Crystal record: Na3LiBrCl3 (Imm2)

This crystal was derived from Na3LiI4 (P-43m; itself a randomly generated crystal) by replacing I by Br, then replacing 75% of the Br by Cl in an ordered pattern, then rearranging the Cl and Br atoms into a pattern of space group Imm2.

Structure relaxed by PBE in the program VASP. Also run on that structure: the hybrid HSE06@PBE (GPAW). Relaxed separately: the machine-learned potential SevenNet-l3i5+D3(BJ).

Computing times, on virtual CPUs of a shared server
Method | k-points | One run
PBE (VASP) | 4×4×4 | not given
r2SCAN (GPAW) | 4×4×4 | 5.5 min on 8 CPUs
HSE06@PBE (GPAW) | 2×2×2 | 2.2 min on 4 CPUs
SevenNet-l3i5+D3(BJ) | n/a | under 1 s on 1 CPU
One run is the wall time to compute the 16-atom cell from scratch, at fixed geometry with those k-points, plus any analysis of its bands, orbitals and charges, which differs between methods.

The formation energy's elemental references include the Br2 molecule.

The crystal is orthorhombic (Imm2). Its primitive cell in extended XYZ format, in Å:
16
Lattice="-6.193 -0.0311 -6.1109 6.162 -6.0895 -0.0725 -6.1196 -0.1032 6.1836" pbc="T T T"
Li -3.033 -3.032 -3.126
Li -2.997 -3.067 2.884
Na -6.041 -3.13 0.017
Na 0.012 -2.971 -0.019
Na 3.191 -6.113 -0.056
Na -3.059 -6.078 -0.018
Na 0.047 -6.076 -3.259
Na 0.084 -6.113 2.994
Cl -1.62 -4.429 -4.582
Cl -1.572 -4.476 1.564
Cl -4.463 -1.619 -4.548
Cl -4.438 -1.644 1.598
Cl -4.45 -4.482 -1.716
Cl -1.6 -1.599 -1.716
Br 1.708 -4.414 -1.748
Br -7.758 -1.667 -1.676

Property | Method and value
Band gap (eV) | PBE gives 4.43, HSE06@PBE gives 5.56
Formation energy (eV/atom) | PBE gives −1.732, SevenNet-l3i5+D3(BJ) gives −1.815
Volume per atom (Å³) | PBE gives 29.13, SevenNet-l3i5+D3(BJ) gives 27.36
Harmonic-mean electron mass (m_e) | PBE gives 0.472

In PBE the gap is direct in this ordered cell; the valence edge is mainly Br p; the conduction edge is mainly Na s and Cl s.

At 0 K, SevenNet-l3i5+D3(BJ) finds a vibration that is very soft or unstable.